Relaxed crystal structures

Ca5Sn2 (Cccm), relaxed in r2SCAN:
{"group": "Cccm", "cell": {"a": 7.682, "b": 16.65, "c": 7.121}, "sites": [["Ca", "4a", 0, 0, 0.25], ["Ca", "8h", 0, 0.2344, 0.25], ["Ca", "8l", 0.1541, 0.4126, 0], ["Sn", "8l", 0.2508, 0.6116, 0]]}

V6Si5 (Ibam), relaxed in PBEsol:
{"group": "Ibam", "cell": {"a": 7.405, "b": 15.78, "c": 4.785}, "sites": [["V", "8g", 0, 0.3103, 0.25], ["V", "8j", 0.1133, 0.1433, 0], ["V", "8j", 0.2467, 0.4345, 0], ["Si", "4a", 0, 0, 0.25], ["Si", "8j", 0.0909, 0.5639, 0], ["Si", "8j", 0.2023, 0.786, 0]]}

PmAu5 (F-43m), relaxed in r2SCAN:
{"group": "F-43m", "cell": {"a": 7.806}, "sites": [["Pm", "4a", 0, 0, 0], ["Au", "4c", 0.25, 0.25, 0.25], ["Au", "16e", 0.6245, 0.6245, 0.6245]]}

CaAu5 (F-43m), relaxed in r2SCAN:
{"group": "F-43m", "cell": {"a": 7.794}, "sites": [["Ca", "4a", 0, 0, 0], ["Au", "4c", 0.25, 0.25, 0.25], ["Au", "16e", 0.6247, 0.6247, 0.6247]]}

Y3Ga4 (Immm), relaxed in r2SCAN:
{"group": "Immm", "cell": {"a": 4.244, "b": 4.104, "c": 18.195}, "sites": [["Y", "2a", 0, 0, 0], ["Y", "4j", 0.5, 0, 0.3148], ["Ga", "4i", 0, 0, 0.4336], ["Ga", "4j", 0.5, 0, 0.1442]]}

Nb4Ru (C2/m), relaxed in r2SCAN:
{"group": "C2/m", "cell": {"a": 13.124, "b": 4.491, "c": 2.915, "beta": 98.06}, "sites": [["Nb", "4i", 0.199, 0, 0.8076], ["Nb", "4i", 0.4038, 0, 0.6024], ["Ru", "2a", 0, 0, 0]]}

Nb4Ru (R-3m), relaxed in r2SCAN:
{"group": "R-3m", "cell": {"a": 4.588, "c": 13.963}, "sites": [["Ru", "3a", 0, 0, 0], ["Nb", "6c", 0, 0, 0.196], ["Nb", "6c", 0, 0, 0.3977]]}
